Relaxed structures from a DFT study of these cases:
- the reaction OH* + aniline → NHPh* + H2O on amorphous TiO2 with 4.1 OH per nm²
- aniline adsorbed on amorphous TiO2 with 4.1 OH per nm²
- the reaction aniline → aniline* (which only swaps a proton with the surface) on amorphous TiO2 with 4.1 OH per nm²

They can include metastable forms and reference structures, such as a clean host or a free molecule. Learned potentials proposed many of the starting structures, and made any amorphous part.

A slab (C6H13NO75Ti36), relaxed in r2SCAN+rVV10 with the first 47 atoms held:
131
Lattice="13 0 0 -6.5 11.2583 0 0 0 32.5" pbc="T T F"
O 7.145 3.862 6
O -3.152 5.491 6.403
O 4.19 3.112 6.476
O 3.922 0.177 6.751
Ti 8.773 4.061 6.781
O -2.293 8.465 6.923
O 9.6 2.466 7.042
Ti 5.65 3.967 7.07
Ti -2.344 6.75 7.476
Ti 3.905 1.723 7.724
O 5.365 5.664 7.66
Ti -2.189 10.043 7.885
O -0.652 6.258 7.987
Ti 9.406 1.253 8.396
O 8.118 4.448 8.43
O 4.618 8.38 8.356
O 4.009 11.092 8.418
O 5.609 2.754 8.466
O 7.615 0.843 8.588
O 2.293 1.978 8.579
O -0.467 9.516 8.633
O -3.709 9.711 8.83
Ti 5.281 6.845 9.042
O 4.681 0.531 9.054
O -3.212 6.684 9.059
O 7.301 7.459 9.077
O 1.489 4.777 9.332
O 6.505 10.214 9.358
Ti 4.756 9.804 9.48
Ti 6.247 1.338 9.596
Ti 8.244 5.801 9.605
Ti 0.102 5.889 9.558
Ti -5.104 9.102 9.731
O 9.808 2.031 9.946
O 3.756 6.204 9.909
Ti 1.299 1.832 10.098
Ti 0.307 9.35 10.187
O 2.165 9.78 10.227
O -0.526 1.768 10.281
O 6.402 5.481 10.282
O 0.693 7.411 10.531
Ti 2.87 4.807 10.566
O -1.097 5.112 10.661
O 4.293 3.589 10.766
O 5.373 8.192 10.752
O -0.17 11.157 10.923
O 1.778 0.325 10.963
O 6.776 2.565 11.085
Ti 10.988 1.426 11.197
O 8.897 5.03 11.152
O -1.401 8.991 11.239
O 1.813 3.078 11.342
O 4.388 10.725 11.278
Ti 5.808 4.256 11.441
O -4.391 8.784 11.433
Ti -2.458 4.955 11.834
Ti 2.662 10.122 11.95
O 10.7 3.058 12.145
O 1.96 5.521 12.096
O 8.77 0.721 12.157
Ti 1.495 7.292 12.311
Ti -2.817 8.584 12.326
O 4.68 5.594 12.356
Ti 5.054 7.506 12.355
O 3.115 8.132 12.362
O 0.93 9.343 12.414
O -2.467 6.766 12.515
Ti -0.745 10.392 12.642
Ti 2.144 0.072 12.726
Ti 7.451 1.823 12.687
O -2.696 10.624 12.744
O 6.774 6.992 13.005
O 11.922 1.193 13.085
Ti 1.868 3.375 13.206
O 6.329 3.911 13.318
O 6.27 0.711 13.488
O 5.428 8.992 13.458
O 2.127 1.629 13.599
O -5.604 10.34 13.62
O -2.252 4.751 13.796
Ti -1.457 3.021 13.872
O 0.252 3.705 13.909
O 0.522 6.882 13.891
O -1.194 9.042 13.871
Ti 5.408 10.813 13.906
H 0.333 5.939 14.038
Ti 7.297 8.37 14.015
O 3.472 10.524 14.02
O 8.356 2.605 14.141
O -3.818 8.194 14.052
O 3.279 3.996 14.186
Ti 4.783 4.949 14.176
Ti -2.979 6.448 14.411
O 4.348 6.684 14.667
O 8.463 5.648 15
H 7.059 0.398 15.079
Ti 7.474 4.167 15.059
O 1.308 9.038 15.3
O 10.788 2.397 15.359
Ti -0.405 8.268 15.362
O -1.76 6.913 15.566
Ti 2.673 10.113 15.623
O 7.842 0.403 15.66
O 5.85 4.642 15.69
O 6.68 8.18 15.715
O 5.761 11.068 15.675
Ti 9.064 1.907 15.811
Ti 4.969 7.587 16.13
H 6.239 10.335 16.095
H 2.567 5.278 16.425
O 8.208 3.262 16.548
O 3.84 8.942 16.455
H 2.436 2.819 16.62
O -1.023 9.341 16.704
H 10.818 0.35 16.814
O 9.845 0.381 16.828
C 1.664 4.807 16.795
C 1.589 3.425 16.917
H -1.965 9.386 16.896
N 0.659 7.012 17.014
H 1.627 7.318 16.958
C 0.581 5.595 17.163
C 0.436 2.83 17.41
H 0.373 1.752 17.493
H 5.307 5.642 17.461
O 4.919 6.522 17.583
C -0.581 5.005 17.655
C -0.643 3.625 17.782
H 0.229 7.49 17.801
H -1.427 5.624 17.927
H -1.547 3.169 18.168

A slab (C6H13NO75Ti36), relaxed in r2SCAN+rVV10 with the first 47 atoms held:
131
Lattice="13 0 0 -6.5 11.2583 0 0 0 32.5" pbc="T T F"
O 7.145 3.862 6
O -3.152 5.491 6.403
O 4.19 3.112 6.476
O 3.922 0.177 6.751
Ti 8.773 4.061 6.781
O -2.293 8.465 6.923
O 9.6 2.466 7.042
Ti 5.65 3.967 7.07
Ti -2.344 6.75 7.476
Ti 3.905 1.723 7.724
O 5.365 5.664 7.66
Ti -2.189 10.043 7.885
O -0.652 6.258 7.987
Ti 9.406 1.253 8.396
O 8.118 4.448 8.43
O 4.618 8.38 8.356
O 4.009 11.092 8.418
O 5.609 2.754 8.466
O 7.615 0.843 8.588
O 2.293 1.978 8.579
O -0.467 9.516 8.633
O -3.709 9.711 8.83
Ti 5.281 6.845 9.042
O 4.681 0.531 9.054
O -3.212 6.684 9.059
O 7.301 7.459 9.077
O 1.489 4.777 9.332
O 6.505 10.214 9.358
Ti 4.756 9.804 9.48
Ti 6.247 1.338 9.596
Ti 8.244 5.801 9.605
Ti 0.102 5.889 9.558
Ti -5.104 9.102 9.731
O 9.808 2.031 9.946
O 3.756 6.204 9.909
Ti 1.299 1.832 10.098
Ti 0.307 9.35 10.187
O 2.165 9.78 10.227
O -0.526 1.768 10.281
O 6.402 5.481 10.282
O 0.693 7.411 10.531
Ti 2.87 4.807 10.566
O -1.097 5.112 10.661
O 4.293 3.589 10.766
O 5.373 8.192 10.752
O -0.17 11.157 10.923
O 1.778 0.325 10.963
O 6.776 2.565 11.085
Ti 10.988 1.426 11.197
O 8.898 5.031 11.152
O -1.4 8.991 11.243
O 1.813 3.078 11.343
O 4.389 10.725 11.278
Ti 5.809 4.256 11.44
O -4.392 8.78 11.433
Ti -2.458 4.955 11.834
Ti 2.662 10.123 11.95
O 10.701 3.059 12.145
O 1.96 5.521 12.095
O 8.771 0.721 12.157
Ti 1.496 7.292 12.311
Ti -2.82 8.584 12.326
O 4.681 5.594 12.356
Ti 5.054 7.507 12.355
O 3.116 8.131 12.362
O 0.931 9.343 12.414
O -2.466 6.766 12.516
Ti -0.745 10.39 12.643
Ti 2.144 0.073 12.727
Ti 7.449 1.822 12.686
O -2.698 10.621 12.746
O 6.774 6.992 13.006
O 11.923 1.193 13.085
Ti 1.869 3.376 13.207
O 6.329 3.911 13.318
O 6.269 0.712 13.488
O 5.429 8.992 13.458
O 2.129 1.63 13.6
O -5.604 10.341 13.62
O -2.25 4.752 13.797
Ti -1.457 3.022 13.872
O 0.253 3.704 13.911
O 0.521 6.882 13.891
O -1.19 9.046 13.877
Ti 5.409 10.813 13.907
H 0.33 5.939 14.036
Ti 7.297 8.37 14.015
O 3.472 10.523 14.02
O 8.356 2.604 14.14
O -3.816 8.195 14.052
O 3.28 3.998 14.185
Ti 4.784 4.95 14.176
Ti -2.978 6.448 14.411
O 4.348 6.685 14.668
O 8.465 5.647 14.999
H 7.061 0.395 15.076
Ti 7.474 4.168 15.057
O 1.313 9.033 15.305
O 10.788 2.397 15.359
Ti -0.402 8.266 15.365
O -1.758 6.911 15.567
Ti 2.676 10.112 15.623
O 7.843 0.4 15.657
O 5.852 4.644 15.689
O 6.682 8.179 15.714
O 5.761 11.07 15.675
Ti 9.063 1.907 15.809
Ti 4.972 7.586 16.131
H 6.236 10.337 16.098
H 2.582 5.292 16.436
O 8.207 3.261 16.547
O 3.847 8.946 16.456
H 2.471 2.831 16.618
O -1.018 9.337 16.71
O 9.844 0.381 16.829
H 10.817 0.351 16.817
C 1.68 4.811 16.798
C 1.616 3.428 16.913
H -1.96 9.388 16.898
N 0.656 7.007 17.021
H 1.621 7.322 16.976
C 0.588 5.589 17.162
C 0.465 2.821 17.397
H 0.411 1.743 17.477
H 5.307 5.644 17.466
C -0.571 4.987 17.645
O 4.919 6.524 17.586
C -0.622 3.606 17.766
H 0.211 7.478 17.804
H -1.424 5.597 17.916
H -1.525 3.141 18.145

A slab (C6H13NO75Ti36), relaxed in r2SCAN+rVV10 with the first 47 atoms held:
131
Lattice="13 0 0 -6.5 11.2583 0 0 0 32.5" pbc="T T F"
O 7.145 3.862 6
O -3.152 5.491 6.403
O 4.19 3.112 6.476
O 3.922 0.177 6.751
Ti 8.773 4.061 6.781
O -2.293 8.465 6.923
O 9.6 2.466 7.042
Ti 5.65 3.967 7.07
Ti -2.344 6.75 7.476
Ti 3.905 1.723 7.724
O 5.365 5.664 7.66
Ti -2.189 10.043 7.885
O -0.652 6.258 7.987
Ti 9.406 1.253 8.396
O 8.118 4.448 8.43
O 4.618 8.38 8.356
O 4.009 11.092 8.418
O 5.609 2.754 8.466
O 7.615 0.843 8.588
O 2.293 1.978 8.579
O -0.467 9.516 8.633
O -3.709 9.711 8.83
Ti 5.281 6.845 9.042
O 4.681 0.531 9.054
O -3.212 6.684 9.059
O 7.301 7.459 9.077
O 1.489 4.777 9.332
O 6.505 10.214 9.358
Ti 4.756 9.804 9.48
Ti 6.247 1.338 9.596
Ti 8.244 5.801 9.605
Ti 0.102 5.889 9.558
Ti -5.104 9.102 9.731
O 9.808 2.031 9.946
O 3.756 6.204 9.909
Ti 1.299 1.832 10.098
Ti 0.307 9.35 10.187
O 2.165 9.78 10.227
O -0.526 1.768 10.281
O 6.402 5.481 10.282
O 0.693 7.411 10.531
Ti 2.87 4.807 10.566
O -1.097 5.112 10.661
O 4.293 3.589 10.766
O 5.373 8.192 10.752
O -0.17 11.157 10.923
O 1.778 0.325 10.963
O 6.785 2.579 11.063
Ti 10.99 1.427 11.201
O 8.901 5.051 11.159
O 1.808 3.079 11.345
O -1.371 8.978 11.312
O 4.393 10.723 11.275
Ti 5.807 4.26 11.443
O -4.413 8.727 11.428
Ti -2.451 4.951 11.837
Ti 2.668 10.133 11.962
O 10.686 3.063 12.15
O 1.957 5.518 12.099
O 8.773 0.723 12.154
Ti 1.512 7.297 12.294
O 3.128 8.123 12.349
Ti -2.865 8.57 12.314
O 4.68 5.587 12.364
Ti 5.07 7.501 12.361
O 0.937 9.352 12.433
O -2.431 6.771 12.527
Ti -0.746 10.41 12.637
Ti 2.152 0.086 12.736
Ti 7.458 1.85 12.666
O -2.706 10.572 12.744
O 6.81 6.963 12.972
O 11.909 1.207 13.073
Ti 1.871 3.389 13.219
O 6.334 3.896 13.315
O 6.249 0.764 13.445
O 5.466 8.939 13.499
O 2.157 1.641 13.594
O -5.587 10.327 13.596
O -2.187 4.762 13.785
O 0.479 6.898 13.85
Ti -1.453 2.993 13.88
H 0.216 5.968 13.948
Ti 5.429 10.808 13.906
O 0.264 3.669 13.961
Ti 7.32 8.336 13.988
O 3.482 10.464 13.985
O 8.379 2.609 14.117
O -3.758 8.192 14.053
O -1.082 9.271 14.095
O 3.254 4.025 14.223
Ti 4.776 4.953 14.188
Ti -2.902 6.436 14.426
O 4.361 6.685 14.661
H 7.121 0.337 14.931
Ti 7.496 4.165 15.042
O 8.552 5.607 15.009
Ti -0.301 8.265 15.349
O 10.757 2.449 15.383
O 1.488 8.802 15.379
H 4.983 0.163 15.548
O 7.876 0.311 15.548
O -1.629 6.887 15.548
Ti 2.743 10.034 15.616
O 5.736 11.177 15.584
O 5.885 4.684 15.679
O 6.793 8.037 15.69
Ti 9.045 1.866 15.786
H -3.398 9.889 15.922
Ti 5.045 7.568 16.115
C 4.153 0.493 16.156
H 6.412 10.821 16.327
O 4.049 9.018 16.431
C -3.404 10.877 16.376
H 4.978 2.44 16.546
O 8.134 3.188 16.527
C 4.149 1.764 16.713
O 9.832 0.357 16.808
H 10.805 0.356 16.775
O -0.669 9.039 16.947
H -5.4 9.449 17.122
C 2.029 0.023 17.17
N -5.594 10.421 17.347
H -1.524 9.03 17.386
C 3.069 2.167 17.491
H 5.403 5.686 17.504
O 5.023 6.57 17.618
C 2.008 1.301 17.721
H 3.05 3.16 17.922
H 1.163 1.617 18.323
H -6 10.485 18.273

A slab (C6H13NO75Ti36), relaxed in r2SCAN+rVV10 with the first 47 atoms held:
131
Lattice="13 0 0 -6.5 11.2583 0 0 0 32.5" pbc="T T F"
O 7.145 3.862 6
O -3.152 5.491 6.403
O 4.19 3.112 6.476
O 3.922 0.177 6.751
Ti 8.773 4.061 6.781
O -2.293 8.465 6.923
O 9.6 2.466 7.042
Ti 5.65 3.967 7.07
Ti -2.344 6.75 7.476
Ti 3.905 1.723 7.724
O 5.365 5.664 7.66
Ti -2.189 10.043 7.885
O -0.652 6.258 7.987
Ti 9.406 1.253 8.396
O 8.118 4.448 8.43
O 4.618 8.38 8.356
O 4.009 11.092 8.418
O 5.609 2.754 8.466
O 7.615 0.843 8.588
O 2.293 1.978 8.579
O -0.467 9.516 8.633
O -3.709 9.711 8.83
Ti 5.281 6.845 9.042
O 4.681 0.531 9.054
O -3.212 6.684 9.059
O 7.301 7.459 9.077
O 1.489 4.777 9.332
O 6.505 10.214 9.358
Ti 4.756 9.804 9.48
Ti 6.247 1.338 9.596
Ti 8.244 5.801 9.605
Ti 0.102 5.889 9.558
Ti -5.104 9.102 9.731
O 9.808 2.031 9.946
O 3.756 6.204 9.909
Ti 1.299 1.832 10.098
Ti 0.307 9.35 10.187
O 2.165 9.78 10.227
O -0.526 1.768 10.281
O 6.402 5.481 10.282
O 0.693 7.411 10.531
Ti 2.87 4.807 10.566
O -1.097 5.112 10.661
O 4.293 3.589 10.766
O 5.373 8.192 10.752
O -0.17 11.157 10.923
O 1.778 0.325 10.963
O 6.783 2.57 11.07
Ti 10.991 1.427 11.199
O 8.904 5.045 11.156
O 1.803 3.083 11.341
O -1.382 8.982 11.289
O 4.383 10.727 11.272
Ti 5.809 4.257 11.443
O -4.4 8.744 11.432
Ti -2.451 4.951 11.839
Ti 2.666 10.129 11.961
O 1.959 5.514 12.103
O 8.75 0.711 12.174
O 10.691 3.056 12.153
Ti 1.506 7.294 12.299
Ti -2.85 8.573 12.329
O 4.68 5.591 12.357
Ti 5.068 7.508 12.363
O 3.122 8.133 12.361
O 0.93 9.355 12.43
O -2.439 6.767 12.53
Ti -0.748 10.412 12.619
Ti 2.146 0.088 12.734
Ti 7.437 1.842 12.685
O -2.706 10.597 12.735
O 6.799 6.974 12.972
O 11.917 1.189 13.078
Ti 1.876 3.403 13.213
O 6.331 3.889 13.311
O 6.206 0.763 13.454
O 5.462 8.967 13.477
O 2.19 1.654 13.578
O -5.599 10.343 13.608
O -2.189 4.757 13.789
O 0.476 6.901 13.84
Ti -1.453 2.994 13.882
Ti 5.429 10.811 13.93
O 0.269 3.66 13.958
H 0.215 5.972 13.952
Ti 7.313 8.344 13.996
O -1.145 9.194 14.008
O 3.502 10.49 14.027
O 8.361 2.594 14.136
O -3.773 8.183 14.06
O 3.253 4.043 14.229
Ti 4.777 4.973 14.182
Ti -2.914 6.434 14.434
O 4.368 6.697 14.661
H 4.751 1.346 14.977
O 8.537 5.595 15.003
H 7.031 0.339 15.108
Ti 7.491 4.147 15.06
Ti -0.359 8.297 15.345
O 10.761 2.426 15.373
O 1.44 8.814 15.38
H -2.752 10.419 15.405
O 7.866 0.313 15.6
O -1.634 6.877 15.551
Ti 2.714 10.028 15.639
O 5.815 11.19 15.639
O 5.858 4.636 15.678
O 6.753 8.013 15.669
Ti 9.05 1.857 15.806
N 4.518 1.642 15.914
H 4.533 2.644 16.027
Ti 5.027 7.567 16.143
C -3.31 10.907 16.198
H 6.624 10.993 16.151
O 4.006 9.008 16.44
C 3.478 0.982 16.526
O 8.163 3.195 16.542
H -4.466 9.164 16.657
O 9.847 0.344 16.808
H 10.82 0.324 16.827
O -0.793 9.202 16.836
C -4.285 10.206 16.895
H -1.659 9.492 17.149
C 2.718 1.602 17.529
H 5.415 5.674 17.542
O 4.995 6.542 17.621
H 2.916 2.639 17.778
C -5.031 10.823 17.899
C 1.728 0.903 18.198
H -5.775 10.264 18.455
H 1.157 1.404 18.972

A slab (C6H13NO75Ti36), relaxed in r2SCAN+rVV10 with the first 47 atoms held:
131
Lattice="13 0 0 -6.5 11.2583 0 0 0 32.5" pbc="T T F"
O 7.145 3.862 6
O -3.152 5.491 6.403
O 4.19 3.112 6.476
O 3.922 0.177 6.751
Ti 8.773 4.061 6.781
O -2.293 8.465 6.923
O 9.6 2.466 7.042
Ti 5.65 3.967 7.07
Ti -2.344 6.75 7.476
Ti 3.905 1.723 7.724
O 5.365 5.664 7.66
Ti -2.189 10.043 7.885
O -0.652 6.258 7.987
Ti 9.406 1.253 8.396
O 8.118 4.448 8.43
O 4.618 8.38 8.356
O 4.009 11.092 8.418
O 5.609 2.754 8.466
O 7.615 0.843 8.588
O 2.293 1.978 8.579
O -0.467 9.516 8.633
O -3.709 9.711 8.83
Ti 5.281 6.845 9.042
O 4.681 0.531 9.054
O -3.212 6.684 9.059
O 7.301 7.459 9.077
O 1.489 4.777 9.332
O 6.505 10.214 9.358
Ti 4.756 9.804 9.48
Ti 6.247 1.338 9.596
Ti 8.244 5.801 9.605
Ti 0.102 5.889 9.558
Ti -5.104 9.102 9.731
O 9.808 2.031 9.946
O 3.756 6.204 9.909
Ti 1.299 1.832 10.098
Ti 0.307 9.35 10.187
O 2.165 9.78 10.227
O -0.526 1.768 10.281
O 6.402 5.481 10.282
O 0.693 7.411 10.531
Ti 2.87 4.807 10.566
O -1.097 5.112 10.661
O 4.293 3.589 10.766
O 5.373 8.192 10.752
O -0.17 11.157 10.923
O 1.778 0.325 10.963
O 6.775 2.567 11.081
Ti 10.988 1.427 11.197
O 8.902 5.035 11.153
O -1.401 8.988 11.244
O 1.812 3.078 11.343
O 4.39 10.725 11.277
Ti 5.808 4.258 11.44
O -4.392 8.775 11.431
Ti -2.455 4.956 11.838
Ti 2.663 10.12 11.949
O 10.699 3.059 12.15
O 1.959 5.522 12.096
O 8.771 0.72 12.15
Ti 1.493 7.293 12.315
Ti -2.823 8.58 12.327
O 4.681 5.593 12.357
Ti 5.054 7.507 12.356
O 3.115 8.131 12.363
O 0.931 9.341 12.409
O -2.458 6.763 12.525
Ti -0.748 10.381 12.644
Ti 2.143 0.071 12.728
Ti 7.447 1.816 12.676
O -2.701 10.615 12.744
O 6.773 6.992 13.007
O 11.923 1.193 13.085
Ti 1.866 3.375 13.207
O 6.333 3.909 13.316
O 6.276 0.703 13.491
O 5.425 8.99 13.462
O 2.129 1.629 13.598
O -5.607 10.339 13.62
O -2.249 4.751 13.805
Ti -1.461 3.018 13.877
O 0.25 3.698 13.913
O 0.518 6.883 13.894
O -1.182 9.051 13.883
Ti 5.408 10.813 13.908
H 0.326 5.941 14.038
O -3.819 8.185 14.047
Ti 7.295 8.368 14.019
O 3.469 10.531 14.012
O 8.344 2.581 14.143
O 3.282 3.995 14.181
Ti 4.785 4.946 14.176
Ti -2.98 6.448 14.42
O 4.35 6.678 14.672
H 7.089 0.396 15.004
O 8.466 5.636 14.998
Ti 7.474 4.156 15.058
O 1.329 9.008 15.268
O 10.773 2.381 15.357
Ti -0.416 8.258 15.38
O -1.759 6.919 15.583
Ti 2.673 10.09 15.608
O 7.805 0.374 15.671
O 5.853 4.631 15.69
O 6.679 8.168 15.715
O 5.752 11.068 15.677
Ti 9.054 1.886 15.809
Ti 4.971 7.579 16.136
H 6.249 10.351 16.102
H 2.58 5.309 16.44
O 8.204 3.243 16.549
O 3.843 8.936 16.457
H 2.497 2.845 16.612
O -0.943 9.381 16.712
H 10.79 0.332 16.839
O 9.818 0.362 16.835
C 1.683 4.816 16.795
C 1.634 3.432 16.904
H -0.542 10.243 16.866
N 0.631 6.999 17.034
H 1.593 7.326 17.01
C 0.58 5.578 17.159
C 0.488 2.808 17.38
H 0.448 1.729 17.456
H 5.312 5.636 17.475
C -0.575 4.96 17.633
O 4.918 6.514 17.589
C -0.61 3.578 17.747
H 0.168 7.451 17.817
H -1.436 5.56 17.904
H -1.508 3.101 18.12

A slab (C6H13NO75Ti36), relaxed in r2SCAN+rVV10 with the first 47 atoms held:
131
Lattice="13 0 0 -6.5 11.2583 0 0 0 32.5" pbc="T T F"
O 7.145 3.862 6
O -3.152 5.491 6.403
O 4.19 3.112 6.476
O 3.922 0.177 6.751
Ti 8.773 4.061 6.781
O -2.293 8.465 6.923
O 9.6 2.466 7.042
Ti 5.65 3.967 7.07
Ti -2.344 6.75 7.476
Ti 3.905 1.723 7.724
O 5.365 5.664 7.66
Ti -2.189 10.043 7.885
O -0.652 6.258 7.987
Ti 9.406 1.253 8.396
O 8.118 4.448 8.43
O 4.618 8.38 8.356
O 4.009 11.092 8.418
O 5.609 2.754 8.466
O 7.615 0.843 8.588
O 2.293 1.978 8.579
O -0.467 9.516 8.633
O -3.709 9.711 8.83
Ti 5.281 6.845 9.042
O 4.681 0.531 9.054
O -3.212 6.684 9.059
O 7.301 7.459 9.077
O 1.489 4.777 9.332
O 6.505 10.214 9.358
Ti 4.756 9.804 9.48
Ti 6.247 1.338 9.596
Ti 8.244 5.801 9.605
Ti 0.102 5.889 9.558
Ti -5.104 9.102 9.731
O 9.808 2.031 9.946
O 3.756 6.204 9.909
Ti 1.299 1.832 10.098
Ti 0.307 9.35 10.187
O 2.165 9.78 10.227
O -0.526 1.768 10.281
O 6.402 5.481 10.282
O 0.693 7.411 10.531
Ti 2.87 4.807 10.566
O -1.097 5.112 10.661
O 4.293 3.589 10.766
O 5.373 8.192 10.752
O -0.17 11.157 10.923
O 1.778 0.325 10.963
O 6.781 2.569 11.075
Ti 10.99 1.425 11.198
O 8.903 5.038 11.153
O 1.804 3.087 11.333
O -1.386 8.985 11.271
O 4.388 10.724 11.275
Ti 5.808 4.258 11.446
O -4.396 8.758 11.436
Ti -2.451 4.948 11.835
Ti 2.665 10.127 11.96
O 1.962 5.51 12.106
O 8.764 0.716 12.167
O 10.696 3.055 12.153
Ti 1.506 7.296 12.301
Ti -2.833 8.581 12.325
O 4.68 5.583 12.368
Ti 5.069 7.498 12.358
O 3.124 8.13 12.361
O 0.932 9.354 12.43
O -2.45 6.767 12.52
Ti -0.75 10.424 12.627
Ti 2.145 0.091 12.73
Ti 7.452 1.843 12.685
O -2.704 10.615 12.729
O 6.801 6.972 12.972
O 11.921 1.189 13.076
Ti 1.881 3.417 13.204
O 6.338 3.895 13.317
O 6.246 0.748 13.471
O 5.466 8.968 13.462
O 2.184 1.663 13.556
O -5.585 10.347 13.636
O -2.182 4.756 13.785
O 0.492 6.9 13.85
Ti -1.441 2.992 13.88
Ti 5.422 10.805 13.916
O 0.277 3.666 13.959
H 0.244 5.969 13.968
Ti 7.315 8.35 13.988
O -1.174 9.162 13.959
O 3.494 10.486 14.024
O 8.378 2.602 14.13
O -3.772 8.19 14.066
O 3.255 4.034 14.239
Ti 4.786 4.957 14.198
Ti -2.904 6.427 14.423
O 4.385 6.694 14.667
H 7.081 0.358 15.023
O 8.547 5.61 15.01
Ti 7.502 4.159 15.056
Ti -0.377 8.317 15.342
O 10.779 2.432 15.376
O 1.413 8.854 15.405
O 7.87 0.336 15.592
O -1.644 6.882 15.556
Ti 2.714 10.042 15.645
O 5.775 11.173 15.629
O 5.887 4.665 15.684
O 6.769 8.064 15.678
H 3.451 0.396 15.774
Ti 9.063 1.87 15.803
H -3.502 9.196 15.885
Ti 5.04 7.577 16.137
H 6.529 10.905 16.181
H 2.443 2.579 16.309
O 3.997 9.001 16.44
C 2.655 0.464 16.51
O 8.176 3.206 16.538
H 10.813 0.335 16.848
O 9.841 0.354 16.822
C 2.091 1.692 16.822
O -0.903 9.217 16.787
N -3.663 9.333 16.88
H -1.852 9.261 17.068
H -4.199 8.544 17.22
C -4.281 10.563 17.159
H 5.39 5.664 17.514
O 5.031 6.557 17.62
C 1.091 1.79 17.785
H 0.657 2.752 18.025
C -5.296 10.659 18.117
C 0.655 0.64 18.432
H 7.357 9.762 18.62
H -0.126 0.699 19.181

A slab (H6O75Ti36), relaxed in r2SCAN+rVV10 with the first 47 atoms held:
117
Lattice="13 0 0 -6.5 11.2583 0 0 0 32.5" pbc="T T F"
O 7.145 3.862 6
O -3.152 5.491 6.403
O 4.19 3.112 6.476
O 3.922 0.177 6.751
Ti 8.773 4.061 6.781
O -2.293 8.465 6.923
O 9.6 2.466 7.042
Ti 5.65 3.967 7.07
Ti -2.344 6.75 7.476
Ti 3.905 1.723 7.724
O 5.365 5.664 7.66
Ti -2.189 10.043 7.885
O -0.652 6.258 7.987
Ti 9.406 1.253 8.396
O 8.118 4.448 8.43
O 4.618 8.38 8.356
O 4.009 11.092 8.418
O 5.609 2.754 8.466
O 7.615 0.843 8.588
O 2.293 1.978 8.579
O -0.467 9.516 8.633
O -3.709 9.711 8.83
Ti 5.281 6.845 9.042
O 4.681 0.531 9.054
O -3.212 6.684 9.059
O 7.301 7.459 9.077
O 1.489 4.777 9.332
O 6.505 10.214 9.358
Ti 4.756 9.804 9.48
Ti 6.247 1.338 9.596
Ti 8.244 5.801 9.605
Ti 0.102 5.889 9.558
Ti -5.104 9.102 9.731
O 9.808 2.031 9.946
O 3.756 6.204 9.909
Ti 1.299 1.832 10.098
Ti 0.307 9.35 10.187
O 2.165 9.78 10.227
O -0.526 1.768 10.281
O 6.402 5.481 10.282
O 0.693 7.411 10.531
Ti 2.87 4.807 10.566
O -1.097 5.112 10.661
O 4.293 3.589 10.766
O 5.373 8.192 10.752
O -0.17 11.157 10.923
O 1.778 0.325 10.963
O 6.776 2.569 11.087
Ti 10.986 1.445 11.207
O 8.906 5.044 11.157
O 1.813 3.077 11.345
O -1.383 8.982 11.279
O 4.392 10.733 11.288
Ti 5.808 4.251 11.44
O -4.392 8.797 11.432
Ti -2.455 4.976 11.849
Ti 2.655 10.169 11.944
O 8.779 0.747 12.147
O 1.977 5.524 12.087
O 10.711 3.085 12.155
Ti 1.55 7.307 12.229
O 3.143 8.127 12.316
Ti -2.832 8.596 12.338
O 4.686 5.585 12.361
Ti 5.068 7.496 12.352
O 0.964 9.305 12.434
O -2.479 6.778 12.544
Ti 2.132 0.041 12.726
Ti 7.427 1.825 12.696
Ti -0.734 10.317 12.725
O -2.709 10.594 12.782
O 6.779 7.005 13.006
O 11.879 1.201 13.11
Ti 1.865 3.339 13.214
O 6.311 3.885 13.322
O 6.284 0.698 13.503
O 5.394 8.982 13.471
O 2.107 1.599 13.601
O -5.647 10.338 13.614
O -2.248 4.782 13.826
O 0.486 6.763 13.785
Ti -1.463 3.048 13.894
O 0.26 3.728 13.928
O -1.129 9.026 13.93
Ti 5.36 10.805 13.907
H 0.466 5.8 13.953
O -3.847 8.212 14.05
Ti 7.263 8.38 14.042
O 3.407 10.504 14.027
O 8.365 2.62 14.138
O 3.244 3.992 14.202
Ti 4.752 4.943 14.183
Ti -3.018 6.484 14.431
O 4.314 6.682 14.642
Ti 7.453 4.18 15.048
O 8.43 5.673 14.979
H 7.045 0.471 15.069
Ti -0.177 7.839 15.26
O 10.799 2.447 15.397
O 1.113 9.162 15.424
O -1.843 7.038 15.616
Ti 2.595 10.146 15.643
O 7.808 0.477 15.679
O 5.833 4.66 15.68
O 6.622 8.171 15.726
O 5.718 11.065 15.667
Ti 9.06 1.95 15.819
Ti 4.9 7.59 16.118
H 6.232 10.374 16.111
O 3.746 8.938 16.417
O 8.188 3.299 16.543
O 0.592 6.867 16.594
H 10.79 0.34 16.815
O 9.817 0.385 16.812
H 1.462 7.033 16.971
H 5.24 5.658 17.486
O 4.838 6.535 17.57
